Relaxed structures from a DFT study of Ni on Si's site at the Si core of the basal 30° Shockley partial in SiC (P63mc)

They can include metastable forms and reference structures, such as a clean host or a free molecule. Learned potentials proposed many of the starting structures, and made any amorphous part.

The defect in the perfect supercell (C448NiSi447, charge +2), relaxed in r2SCAN:
896
Lattice="18.6574 -20.1532 -1.5388 18.6574 20.1532 1.5388 0 0 12.3107" pbc="T T T"
Ni 18.654 -20.15 -1.539
Si 17.749 -17.636 0.03
C 17.77 -15.742 -0.003
Si 15.983 -15.113 0.001
Si 21.329 -15.113 0.006
C 15.993 -13.23 0
C 21.322 -13.23 -0.001
Si 14.211 -12.594 0.001
Si 19.546 -12.594 0.001
Si 24.879 -12.593 0.001
C 14.216 -10.702 0
C 19.546 -10.703 0
C 24.876 -10.701 0
Si 10.661 -10.077 0
Si 15.991 -10.076 0
Si 21.323 -10.076 0
Si 26.654 -10.077 0
C 10.662 -8.189 0
C 15.992 -8.19 0
C 21.322 -8.19 0
C 26.653 -8.189 0
Si 7.11 -7.56 0
Si 12.439 -7.558 0
Si 17.769 -7.557 0
Si 23.099 -7.557 0
Si 28.429 -7.559 0
C 7.108 -5.664 0
C 12.438 -5.664 0
C 17.769 -5.664 0
C 23.099 -5.664 0
C 28.43 -5.664 0
Si 5.335 -5.044 0
Si 10.663 -5.04 0
Si 15.992 -5.039 0
Si 21.322 -5.039 0
Si 26.651 -5.04 0
Si 31.98 -5.045 0
C 5.332 -3.152 0
C 10.661 -3.151 0
C 15.992 -3.151 0
C 21.322 -3.151 0
C 26.653 -3.152 0
C 31.985 -3.152 0
Si 3.564 -2.526 0
Si 8.888 -2.521 0
Si 14.216 -2.52 0
Si 19.545 -2.52 0
Si 24.874 -2.52 0
Si 30.202 -2.523 0
C 3.565 -0.626 0
C 8.885 -0.625 0
C 14.215 -0.625 0
C 19.546 -0.625 0
C 24.877 -0.626 0
C 30.21 -0.626 0
C 35.515 -0.63 0
Si 5.351 0.002 0
Si 10.665 -0.001 0
Si 15.993 -0.002 0
Si 21.322 -0.002 0
Si 26.651 -0.001 0
Si 31.979 0.003 0
C 18.657 -18.261 1.545
Si 20.44 -17.627 1.545
C 15.102 -15.737 1.54
C 20.435 -15.74 1.541
Si 18.661 -15.112 1.545
C 13.326 -13.227 1.539
C 18.656 -13.23 1.538
C 23.988 -13.227 1.539
Si 16.879 -12.593 1.54
Si 22.214 -12.594 1.54
C 11.55 -10.701 1.539
C 16.88 -10.702 1.539
C 22.211 -10.703 1.539
Si 13.326 -10.076 1.539
Si 18.657 -10.075 1.539
Si 23.989 -10.076 1.539
C 7.996 -8.189 1.539
C 13.327 -8.189 1.539
C 18.657 -8.19 1.539
C 23.987 -8.19 1.539
C 29.318 -8.189 1.539
Si 9.774 -7.559 1.539
Si 15.104 -7.557 1.539
Si 20.434 -7.557 1.539
Si 25.764 -7.558 1.539
C 9.773 -5.664 1.539
C 15.104 -5.664 1.539
C 20.434 -5.664 1.539
C 25.764 -5.664 1.539
C 31.095 -5.664 1.539
Si 7.999 -5.042 1.539
Si 13.327 -5.039 1.539
Si 18.657 -5.039 1.539
Si 23.987 -5.04 1.539
Si 29.315 -5.042 1.539
C 7.996 -3.151 1.539
C 13.326 -3.151 1.539
C 18.657 -3.151 1.539
C 23.988 -3.151 1.539
C 29.319 -3.152 1.539
Si 6.225 -2.522 1.54
Si 11.552 -2.52 1.539
Si 16.881 -2.52 1.539
Si 22.21 -2.52 1.539
Si 27.539 -2.521 1.539
Si 32.867 -2.526 1.537
C 6.222 -0.626 1.54
C 11.55 -0.625 1.539
C 16.88 -0.625 1.539
C 22.211 -0.626 1.539
C 27.543 -0.626 1.539
C 32.878 -0.628 1.534
Si 2.696 0.02 1.523
Si 8.004 0 1.539
Si 13.329 -0.001 1.539
Si 18.657 -0.002 1.539
Si 23.987 -0.002 1.539
Si 29.315 0 1.539
C 2.672 1.893 1.542
C 7.997 1.888 1.539
C 13.327 1.887 1.539
C 18.657 1.887 1.539
C 23.988 1.887 1.539
C 29.318 1.887 1.539
C 34.643 1.893 1.542
Si 4.46 2.529 1.541
Si 9.778 2.52 1.539
Si 15.105 2.518 1.539
Si 20.434 2.518 1.539
Si 25.762 2.519 1.539
Si 31.088 2.522 1.54
C 4.444 4.415 1.539
C 9.773 4.413 1.539
C 15.103 4.413 1.539
C 20.434 4.413 1.539
C 25.765 4.413 1.539
C 31.094 4.414 1.54
Si 8 5.04 1.539
Si 13.328 5.036 1.539
Si 18.657 5.035 1.539
Si 23.986 5.036 1.539
Si 29.313 5.039 1.539
C 7.996 6.926 1.539
C 13.326 6.926 1.539
C 18.657 6.925 1.539
C 23.988 6.925 1.539
C 29.318 6.926 1.539
Si 11.55 7.556 1.539
Si 16.88 7.554 1.539
Si 22.211 7.554 1.539
Si 27.54 7.557 1.539
C 11.549 9.451 1.539
C 16.88 9.451 1.539
C 22.212 9.451 1.539
C 27.542 9.452 1.539
Si 13.326 10.072 1.539
Si 18.657 10.069 1.539
Si 23.989 10.072 1.539
C 13.326 11.964 1.539
C 18.657 11.963 1.539
C 23.988 11.964 1.539
Si 15.101 12.588 1.539
Si 20.436 12.584 1.539
C 15.104 14.489 1.539
C 20.436 14.485 1.539
Si 18.658 15.085 1.539
C 18.657 16.99 1.538
Si 16.882 17.604 1.539
C 0.901 -0.63 1.555
Si 34.645 0.02 1.569
Si 17.762 -17.623 3.088
C 17.767 -15.738 3.079
Si 15.988 -15.108 3.08
Si 21.328 -15.111 3.081
C 15.991 -13.226 3.078
C 21.322 -13.228 3.078
Si 14.212 -12.592 3.078
Si 19.547 -12.593 3.079
Si 24.879 -12.594 3.078
C 14.215 -10.701 3.078
C 19.545 -10.703 3.077
C 24.876 -10.701 3.078
Si 10.661 -10.077 3.078
Si 15.991 -10.075 3.078
Si 21.323 -10.076 3.078
Si 26.654 -10.077 3.078
C 10.662 -8.189 3.078
C 15.992 -8.189 3.078
C 21.322 -8.19 3.078
C 26.653 -8.189 3.078
Si 7.109 -7.56 3.078
Si 12.439 -7.558 3.078
Si 17.769 -7.557 3.078
Si 23.099 -7.557 3.078
Si 28.429 -7.559 3.078
C 7.107 -5.663 3.077
C 12.438 -5.663 3.078
C 17.769 -5.664 3.078
C 23.099 -5.664 3.078
C 28.43 -5.664 3.078
Si 5.333 -5.044 3.079
Si 10.663 -5.04 3.078
Si 15.992 -5.039 3.078
Si 21.322 -5.039 3.078
Si 26.651 -5.041 3.078
Si 31.98 -5.044 3.077
C 5.329 -3.151 3.077
C 10.661 -3.151 3.078
C 15.992 -3.151 3.078
C 21.323 -3.151 3.078
C 26.654 -3.151 3.078
C 31.985 -3.151 3.077
Si 3.556 -2.527 3.08
Si 8.887 -2.521 3.078
Si 14.216 -2.52 3.078
Si 19.545 -2.52 3.078
Si 24.875 -2.52 3.078
Si 30.203 -2.522 3.077
C 3.545 -0.628 3.076
C 8.884 -0.625 3.079
C 14.215 -0.625 3.078
C 19.546 -0.626 3.078
C 24.877 -0.626 3.078
C 30.211 -0.626 3.075
C 35.533 -0.625 3.085
Si 5.34 0.003 3.074
Si 10.665 -0.001 3.078
Si 15.993 -0.002 3.078
Si 21.322 -0.002 3.078
Si 26.651 -0.001 3.077
Si 31.98 0.003 3.085
Si 37.287 0.02 3.093
C 5.332 1.888 3.079
C 10.661 1.887 3.078
C 15.992 1.887 3.078
C 21.323 1.887 3.078
C 26.653 1.887 3.078
C 31.982 1.888 3.079
Si 7.115 2.522 3.079
Si 12.441 2.519 3.078
Si 17.769 2.518 3.078
Si 23.098 2.518 3.078
Si 28.425 2.52 3.078
Si 33.748 2.529 3.088
C 7.108 4.414 3.078
C 12.438 4.413 3.078
C 17.769 4.413 3.078
C 23.1 4.413 3.078
C 28.429 4.413 3.078
Si 5.336 5.042 3.08
Si 10.663 5.038 3.078
Si 15.992 5.035 3.078
Si 21.322 5.035 3.078
Si 26.65 5.037 3.078
Si 31.977 5.042 3.079
C 10.661 6.926 3.078
C 15.992 6.925 3.078
C 21.323 6.925 3.078
C 26.653 6.926 3.078
Si 8.886 7.558 3.078
Si 14.215 7.555 3.078
Si 19.546 7.553 3.078
Si 24.876 7.556 3.078
Si 30.204 7.559 3.078
C 8.884 9.452 3.078
C 14.214 9.451 3.078
C 19.546 9.451 3.078
C 24.877 9.452 3.078
Si 10.661 10.074 3.078
Si 15.991 10.07 3.078
Si 21.323 10.07 3.078
Si 26.654 10.074 3.078
C 15.991 11.963 3.078
C 21.323 11.963 3.078
Si 12.436 12.592 3.078
Si 17.768 12.584 3.079
Si 23.101 12.59 3.078
C 17.768 14.486 3.079
C 23.1 14.49 3.077
Si 15.99 15.101 3.077
Si 21.325 15.101 3.078
C 15.993 17.004 3.079
C 21.324 17.004 3.075
Si 19.546 17.604 3.074
C 18.657 -18.265 4.617
Si 20.436 -17.629 4.617
C 15.102 -15.738 4.617
C 20.434 -15.739 4.617
Si 18.659 -15.108 4.617
C 13.326 -13.226 4.617
C 18.657 -13.227 4.617
C 23.988 -13.227 4.617
Si 16.879 -12.591 4.617
Si 22.213 -12.593 4.617
C 11.55 -10.701 4.617
C 16.88 -10.701 4.617
C 22.211 -10.702 4.617
Si 13.326 -10.076 4.617
Si 18.656 -10.076 4.617
Si 23.988 -10.076 4.617
C 7.996 -8.189 4.617
C 13.327 -8.189 4.617
C 18.658 -8.19 4.617
C 23.988 -8.189 4.617
C 29.318 -8.189 4.617
Si 9.774 -7.559 4.617
Si 15.104 -7.557 4.617
Si 20.434 -7.557 4.617
Si 25.764 -7.558 4.617
C 9.773 -5.663 4.617
C 15.104 -5.664 4.617
C 20.434 -5.664 4.617
C 25.765 -5.664 4.617
C 31.096 -5.664 4.616
Si 7.998 -5.042 4.617
Si 13.327 -5.039 4.617
Si 18.657 -5.039 4.617
Si 23.987 -5.04 4.617
Si 29.316 -5.042 4.616
C 7.995 -3.151 4.616
C 13.326 -3.151 4.617
C 18.657 -3.151 4.617
C 23.988 -3.151 4.617
C 29.319 -3.151 4.616
Si 6.221 -2.523 4.617
Si 11.551 -2.52 4.617
Si 16.881 -2.52 4.617
Si 22.21 -2.52 4.617
Si 27.539 -2.521 4.616
Si 32.868 -2.523 4.617
C 0.89 -0.628 4.613
C 6.213 -0.626 4.616
C 11.549 -0.625 4.617
C 16.88 -0.625 4.617
C 22.212 -0.626 4.617
C 27.543 -0.626 4.615
C 32.871 -0.625 4.618
Si 2.667 0.004 4.618
Si 7.999 0 4.615
Si 13.328 -0.001 4.617
Si 18.657 -0.002 4.617
Si 23.987 -0.001 4.617
Si 29.315 0 4.617
Si 34.637 0.003 4.627
C 2.665 1.888 4.617
C 7.996 1.887 4.617
C 13.326 1.887 4.617
C 18.657 1.887 4.617
C 23.988 1.887 4.617
C 29.318 1.887 4.617
C 34.648 1.889 4.617
Si 4.448 2.523 4.618
Si 9.777 2.519 4.617
Si 15.105 2.518 4.617
Si 20.434 2.518 4.617
Si 25.762 2.519 4.617
Si 31.088 2.522 4.619
C 4.443 4.414 4.617
C 9.773 4.413 4.617
C 15.103 4.413 4.617
C 20.434 4.413 4.617
C 25.765 4.413 4.617
C 31.094 4.414 4.617
Si 7.999 5.039 4.617
Si 13.328 5.036 4.617
Si 18.657 5.035 4.617
Si 23.986 5.036 4.617
Si 29.314 5.039 4.617
C 7.996 6.926 4.617
C 13.326 6.926 4.617
C 18.657 6.925 4.617
C 23.988 6.925 4.617
C 29.318 6.926 4.617
Si 11.55 7.556 4.617
Si 16.88 7.554 4.617
Si 22.211 7.554 4.617
Si 27.54 7.557 4.617
C 11.549 9.452 4.617
C 16.88 9.451 4.617
C 22.212 9.451 4.617
C 27.542 9.452 4.617
Si 13.326 10.073 4.617
Si 18.658 10.07 4.617
Si 23.989 10.072 4.617
C 13.326 11.964 4.617
C 18.658 11.963 4.617
C 23.988 11.964 4.617
Si 15.102 12.59 4.617
Si 20.435 12.588 4.617
C 15.103 14.491 4.616
C 20.434 14.489 4.616
Si 18.658 15.101 4.616
C 18.655 17.005 4.616
Si 16.876 17.628 4.622
Si 17.762 -17.624 6.146
C 17.768 -15.738 6.155
Si 15.988 -15.108 6.154
Si 21.327 -15.111 6.153
C 15.991 -13.226 6.155
C 21.322 -13.228 6.156
Si 14.212 -12.592 6.155
Si 19.547 -12.593 6.155
Si 24.879 -12.594 6.155
C 14.215 -10.701 6.155
C 19.545 -10.703 6.156
C 24.876 -10.701 6.156
Si 10.661 -10.077 6.155
Si 15.991 -10.075 6.156
Si 21.323 -10.076 6.156
Si 26.654 -10.077 6.155
C 10.661 -8.189 6.156
C 15.992 -8.189 6.156
C 21.322 -8.19 6.156
C 26.653 -8.189 6.155
Si 7.109 -7.56 6.155
Si 12.438 -7.558 6.156
Si 17.769 -7.557 6.156
Si 23.099 -7.557 6.156
Si 28.429 -7.559 6.156
C 7.107 -5.664 6.155
C 12.438 -5.663 6.156
C 17.769 -5.664 6.156
C 23.099 -5.664 6.155
C 28.43 -5.663 6.155
Si 5.333 -5.044 6.155
Si 10.662 -5.04 6.155
Si 15.992 -5.039 6.156
Si 21.322 -5.039 6.155
Si 26.651 -5.04 6.155
Si 31.981 -5.043 6.155
C 5.33 -3.152 6.155
C 10.66 -3.151 6.155
C 15.992 -3.151 6.156
C 21.323 -3.151 6.156
C 26.654 -3.151 6.155
C 31.984 -3.151 6.155
Si 3.557 -2.525 6.155
Si 8.886 -2.521 6.155
Si 14.216 -2.52 6.156
Si 19.545 -2.52 6.155
Si 24.875 -2.52 6.155
Si 30.203 -2.521 6.155
C 3.55 -0.626 6.155
C 8.88 -0.626 6.155
C 14.215 -0.625 6.155
C 19.546 -0.626 6.155
C 24.878 -0.626 6.155
C 30.206 -0.626 6.155
C 35.536 -0.625 6.155
Si 5.332 0.001 6.155
Si 10.663 -0.001 6.155
Si 15.993 -0.002 6.155
Si 21.322 -0.002 6.155
Si 26.652 -0.001 6.155
Si 31.975 0.001 6.156
Si 37.301 0.006 6.155
C 5.33 1.887 6.156
C 10.661 1.887 6.155
C 15.992 1.887 6.155
C 21.323 1.887 6.155
C 26.653 1.887 6.156
C 31.982 1.888 6.156
Si 7.112 2.521 6.155
Si 12.44 2.519 6.155
Si 17.769 2.518 6.155
Si 23.098 2.518 6.155
Si 28.425 2.52 6.156
Si 33.752 2.526 6.156
C 7.108 4.413 6.156
C 12.438 4.413 6.155
C 17.769 4.413 6.155
C 23.1 4.413 6.155
C 28.43 4.413 6.156
Si 5.335 5.041 6.156
Si 10.663 5.038 6.155
Si 15.992 5.036 6.155
Si 21.322 5.035 6.155
Si 26.65 5.037 6.156
Si 31.979 5.042 6.156
C 10.661 6.926 6.155
C 15.992 6.926 6.155
C 21.323 6.925 6.155
C 26.653 6.926 6.155
Si 8.886 7.558 6.155
Si 14.215 7.555 6.155
Si 19.546 7.554 6.155
Si 24.876 7.556 6.155
Si 30.204 7.559 6.156
C 8.884 9.452 6.156
C 14.215 9.452 6.155
C 19.546 9.451 6.155
C 24.877 9.451 6.155
Si 10.661 10.075 6.155
Si 15.992 10.072 6.155
Si 21.323 10.071 6.155
Si 26.654 10.075 6.155
C 15.992 11.965 6.155
C 21.323 11.964 6.155
Si 12.436 12.592 6.155
Si 17.769 12.589 6.155
Si 23.101 12.591 6.155
C 17.769 14.491 6.155
C 23.1 14.489 6.155
Si 15.99 15.108 6.156
Si 21.326 15.107 6.156
C 15.992 17.002 6.156
C 21.322 17.001 6.155
Si 19.55 17.626 6.156
C 18.657 -18.261 7.688
Si 20.44 -17.627 7.688
C 15.102 -15.737 7.693
C 20.435 -15.741 7.693
Si 18.661 -15.113 7.689
C 13.326 -13.227 7.694
C 18.656 -13.23 7.696
C 23.988 -13.227 7.694
Si 16.879 -12.593 7.694
Si 22.214 -12.594 7.693
C 11.55 -10.701 7.694
C 16.88 -10.703 7.695
C 22.21 -10.703 7.695
Si 13.326 -10.076 7.694
Si 18.657 -10.076 7.694
Si 23.989 -10.076 7.694
C 7.996 -8.189 7.694
C 13.327 -8.189 7.695
C 18.657 -8.19 7.695
C 23.987 -8.19 7.694
C 29.318 -8.189 7.694
Si 9.774 -7.559 7.694
Si 15.104 -7.557 7.694
Si 20.434 -7.557 7.694
Si 25.764 -7.558 7.694
C 9.773 -5.663 7.694
C 15.104 -5.664 7.694
C 20.434 -5.664 7.694
C 25.765 -5.664 7.694
C 31.096 -5.664 7.694
Si 7.998 -5.042 7.694
Si 13.327 -5.039 7.694
Si 18.657 -5.039 7.694
Si 23.987 -5.04 7.694
Si 29.316 -5.042 7.694
C 7.995 -3.151 7.694
C 13.326 -3.151 7.694
C 18.657 -3.151 7.694
C 23.988 -3.151 7.694
C 29.32 -3.151 7.695
Si 6.221 -2.523 7.694
Si 11.551 -2.52 7.694
Si 16.881 -2.52 7.694
Si 22.21 -2.52 7.694
Si 27.539 -2.521 7.695
Si 32.868 -2.523 7.693
C 0.89 -0.628 7.698
C 6.213 -0.626 7.695
C 11.549 -0.625 7.694
C 16.88 -0.625 7.694
C 22.212 -0.626 7.694
C 27.543 -0.626 7.696
C 32.871 -0.625 7.693
Si 2.667 0.004 7.693
Si 7.999 0 7.696
Si 13.328 -0.001 7.694
Si 18.657 -0.002 7.694
Si 23.987 -0.001 7.694
Si 29.315 0 7.694
Si 34.637 0.003 7.684
C 2.665 1.888 7.694
C 7.996 1.887 7.694
C 13.326 1.887 7.694
C 18.657 1.887 7.694
C 23.988 1.887 7.694
C 29.318 1.887 7.695
C 34.648 1.889 7.694
Si 4.448 2.523 7.693
Si 9.777 2.519 7.694
Si 15.105 2.518 7.694
Si 20.434 2.518 7.694
Si 25.762 2.519 7.694
Si 31.088 2.522 7.693
C 4.443 4.414 7.694
C 9.773 4.413 7.694
C 15.103 4.413 7.694
C 20.434 4.413 7.694
C 25.765 4.413 7.694
C 31.095 4.414 7.694
Si 7.999 5.039 7.694
Si 13.328 5.037 7.694
Si 18.657 5.035 7.694
Si 23.986 5.036 7.694
Si 29.314 5.039 7.694
C 7.996 6.926 7.694
C 13.326 6.926 7.694
C 18.657 6.925 7.694
C 23.988 6.926 7.694
C 29.318 6.926 7.694
Si 11.55 7.557 7.694
Si 16.88 7.554 7.694
Si 22.211 7.555 7.694
Si 27.54 7.557 7.694
C 11.549 9.452 7.694
C 16.88 9.452 7.694
C 22.212 9.451 7.694
C 27.542 9.452 7.694
Si 13.326 10.073 7.694
Si 18.657 10.071 7.694
Si 23.989 10.073 7.694
C 13.326 11.964 7.694
C 18.658 11.964 7.694
C 23.988 11.964 7.694
Si 15.102 12.591 7.694
Si 20.435 12.59 7.694
C 15.103 14.489 7.694
C 20.434 14.489 7.694
Si 18.659 15.107 7.694
C 18.657 17.003 7.694
Si 16.879 17.63 7.694
Si 17.749 -17.637 9.203
C 17.77 -15.743 9.236
Si 15.983 -15.113 9.233
Si 21.329 -15.113 9.227
C 15.993 -13.23 9.233
C 21.322 -13.23 9.235
Si 14.212 -12.594 9.233
Si 19.546 -12.594 9.233
Si 24.879 -12.593 9.233
C 14.216 -10.703 9.233
C 19.546 -10.703 9.233
C 24.876 -10.701 9.233
Si 10.661 -10.077 9.233
Si 15.991 -10.076 9.233
Si 21.323 -10.076 9.233
Si 26.654 -10.077 9.233
C 10.662 -8.189 9.233
C 15.992 -8.19 9.233
C 21.322 -8.19 9.233
C 26.653 -8.189 9.233
Si 7.109 -7.56 9.233
Si 12.439 -7.558 9.233
Si 17.769 -7.557 9.233
Si 23.099 -7.557 9.233
Si 28.429 -7.559 9.233
C 7.107 -5.663 9.233
C 12.438 -5.664 9.233
C 17.769 -5.664 9.233
C 23.099 -5.664 9.233
C 28.43 -5.664 9.233
Si 5.333 -5.044 9.232
Si 10.663 -5.04 9.233
Si 15.992 -5.039 9.233
Si 21.322 -5.039 9.233
Si 26.651 -5.041 9.233
Si 31.98 -5.044 9.233
C 5.33 -3.151 9.234
C 10.661 -3.151 9.233
C 15.992 -3.151 9.233
C 21.323 -3.151 9.233
C 26.654 -3.151 9.233
C 31.985 -3.151 9.234
Si 3.557 -2.527 9.23
Si 8.887 -2.521 9.233
Si 14.216 -2.52 9.233
Si 19.545 -2.52 9.233
Si 24.875 -2.52 9.233
Si 30.203 -2.522 9.234
C 3.546 -0.628 9.235
C 8.884 -0.625 9.232
C 14.215 -0.625 9.233
C 19.546 -0.626 9.233
C 24.877 -0.626 9.233
C 30.211 -0.626 9.236
C 35.533 -0.626 9.226
Si 5.34 0.003 9.238
Si 10.665 -0.001 9.233
Si 15.993 -0.002 9.233
Si 21.322 -0.002 9.233
Si 26.651 -0.001 9.234
Si 31.98 0.003 9.226
Si 37.287 0.02 9.218
C 5.332 1.888 9.232
C 10.661 1.887 9.233
C 15.992 1.887 9.233
C 21.323 1.887 9.233
C 26.653 1.887 9.233
C 31.982 1.888 9.233
Si 7.115 2.522 9.232
Si 12.441 2.519 9.233
Si 17.769 2.518 9.233
Si 23.098 2.518 9.233
Si 28.425 2.52 9.233
Si 33.748 2.529 9.224
C 7.108 4.414 9.233
C 12.438 4.413 9.233
C 17.769 4.413 9.233
C 23.1 4.413 9.233
C 28.43 4.413 9.233
Si 5.336 5.042 9.231
Si 10.663 5.038 9.233
Si 15.992 5.036 9.233
Si 21.322 5.035 9.233
Si 26.65 5.037 9.233
Si 31.977 5.042 9.233
C 10.661 6.926 9.233
C 15.992 6.926 9.233
C 21.323 6.925 9.233
C 26.653 6.926 9.233
Si 8.886 7.558 9.233
Si 14.215 7.555 9.233
Si 19.546 7.554 9.233
Si 24.876 7.556 9.233
Si 30.204 7.559 9.233
C 8.884 9.452 9.233
C 14.215 9.452 9.233
C 19.546 9.451 9.233
C 24.877 9.451 9.233
Si 10.661 10.075 9.233
Si 15.991 10.072 9.233
Si 21.323 10.071 9.233
Si 26.654 10.075 9.233
C 15.992 11.965 9.233
C 21.323 11.963 9.233
Si 12.436 12.592 9.233
Si 17.768 12.589 9.233
Si 23.101 12.591 9.233
C 17.769 14.491 9.233
C 23.1 14.489 9.233
Si 15.99 15.108 9.232
Si 21.326 15.106 9.232
C 15.992 17.002 9.232
C 21.322 17.001 9.233
Si 19.55 17.626 9.231
Si 34.645 0.02 10.741
C 18.657 -18.241 10.772
Si 20.471 -17.637 10.772
C 15.101 -15.74 10.772
C 20.431 -15.743 10.772
Si 18.657 -15.112 10.772
C 13.326 -13.228 10.772
C 18.657 -13.231 10.772
C 23.988 -13.226 10.772
Si 16.879 -12.594 10.772
Si 22.214 -12.594 10.772
C 11.55 -10.702 10.772
C 16.88 -10.703 10.772
C 22.211 -10.703 10.772
Si 13.326 -10.077 10.772
Si 18.657 -10.076 10.772
Si 23.989 -10.076 10.772
C 7.996 -8.189 10.772
C 13.327 -8.19 10.772
C 18.657 -8.19 10.772
C 23.987 -8.19 10.772
C 29.318 -8.189 10.772
Si 9.774 -7.559 10.772
Si 15.104 -7.557 10.772
Si 20.434 -7.557 10.772
Si 25.764 -7.558 10.772
C 9.773 -5.664 10.772
C 15.104 -5.664 10.772
C 20.434 -5.664 10.772
C 25.764 -5.664 10.772
C 31.095 -5.664 10.772
Si 7.999 -5.042 10.772
Si 13.327 -5.039 10.772
Si 18.657 -5.039 10.772
Si 23.987 -5.04 10.772
Si 29.315 -5.042 10.772
C 7.996 -3.151 10.772
C 13.326 -3.151 10.772
C 18.657 -3.151 10.772
C 23.988 -3.151 10.772
C 29.319 -3.152 10.772
Si 6.225 -2.522 10.771
Si 11.552 -2.52 10.772
Si 16.881 -2.52 10.772
Si 22.21 -2.52 10.772
Si 27.539 -2.521 10.772
Si 32.867 -2.526 10.773
C 0.902 -0.63 10.755
C 6.222 -0.625 10.771
C 11.55 -0.625 10.772
C 16.88 -0.625 10.772
C 22.211 -0.626 10.772
C 27.543 -0.626 10.772
C 32.878 -0.628 10.777
Si 2.695 0.02 10.787
Si 8.005 0 10.772
Si 13.329 -0.001 10.772
Si 18.657 -0.002 10.772
Si 23.987 -0.002 10.772
Si 29.315 0 10.772
C 2.672 1.893 10.769
C 7.997 1.888 10.772
C 13.327 1.887 10.772
C 18.657 1.887 10.772
C 23.988 1.887 10.772
C 29.318 1.887 10.772
C 34.643 1.893 10.768
Si 4.46 2.528 10.77
Si 9.778 2.52 10.772
Si 15.105 2.518 10.772
Si 20.434 2.518 10.772
Si 25.762 2.519 10.772
Si 31.088 2.522 10.771
C 4.444 4.415 10.772
C 9.773 4.413 10.772
C 15.103 4.413 10.772
C 20.434 4.413 10.772
C 25.765 4.413 10.772
C 31.094 4.414 10.772
Si 8 5.04 10.772
Si 13.328 5.037 10.772
Si 18.657 5.035 10.772
Si 23.986 5.036 10.772
Si 29.314 5.039 10.772
C 7.996 6.926 10.772
C 13.326 6.926 10.772
C 18.657 6.925 10.772
C 23.988 6.926 10.772
C 29.318 6.926 10.772
Si 11.55 7.556 10.772
Si 16.88 7.554 10.772
Si 22.211 7.554 10.772
Si 27.54 7.557 10.772
C 11.549 9.452 10.772
C 16.88 9.451 10.772
C 22.212 9.451 10.771
C 27.542 9.452 10.772
Si 13.326 10.073 10.772
Si 18.657 10.07 10.771
Si 23.989 10.072 10.772
C 13.326 11.964 10.772
C 18.658 11.963 10.771
C 23.988 11.964 10.772
Si 15.102 12.59 10.772
Si 20.435 12.588 10.771
C 15.103 14.491 10.772
C 20.434 14.489 10.772
Si 18.658 15.101 10.771
C 18.655 17.005 10.772
Si 16.876 17.627 10.766
C 5.333 1.889 12.311
C 10.662 1.887 12.311
C 15.992 1.887 12.311
C 21.323 1.887 12.311
C 26.653 1.887 12.311
C 31.983 1.888 12.311
Si 7.117 2.523 12.311
Si 12.441 2.519 12.311
Si 17.769 2.518 12.311
Si 23.098 2.518 12.311
Si 28.425 2.52 12.311
Si 33.749 2.526 12.311
C 7.108 4.414 12.311
C 12.438 4.413 12.311
C 17.769 4.413 12.311
C 23.1 4.413 12.311
C 28.43 4.413 12.311
Si 5.337 5.043 12.311
Si 10.664 5.038 12.311
Si 15.992 5.035 12.311
Si 21.322 5.035 12.311
Si 26.65 5.037 12.311
Si 31.976 5.041 12.311
C 10.661 6.926 12.311
C 15.992 6.925 12.311
C 21.323 6.925 12.311
C 26.653 6.926 12.311
Si 8.886 7.558 12.311
Si 14.215 7.555 12.311
Si 19.546 7.553 12.311
Si 24.875 7.556 12.311
Si 30.204 7.559 12.311
C 8.884 9.452 12.311
C 14.214 9.451 12.311
C 19.546 9.451 12.311
C 24.877 9.451 12.311
Si 10.661 10.074 12.311
Si 15.991 10.07 12.311
Si 21.323 10.07 12.31
Si 26.654 10.074 12.311
C 15.991 11.963 12.311
C 21.323 11.963 12.31
Si 12.436 12.592 12.311
Si 17.768 12.584 12.309
Si 23.101 12.59 12.31
C 17.768 14.486 12.309
C 23.1 14.49 12.311
Si 15.99 15.101 12.311
Si 21.325 15.101 12.31
C 15.993 17.004 12.309
C 21.324 17.004 12.313
Si 19.546 17.604 12.313
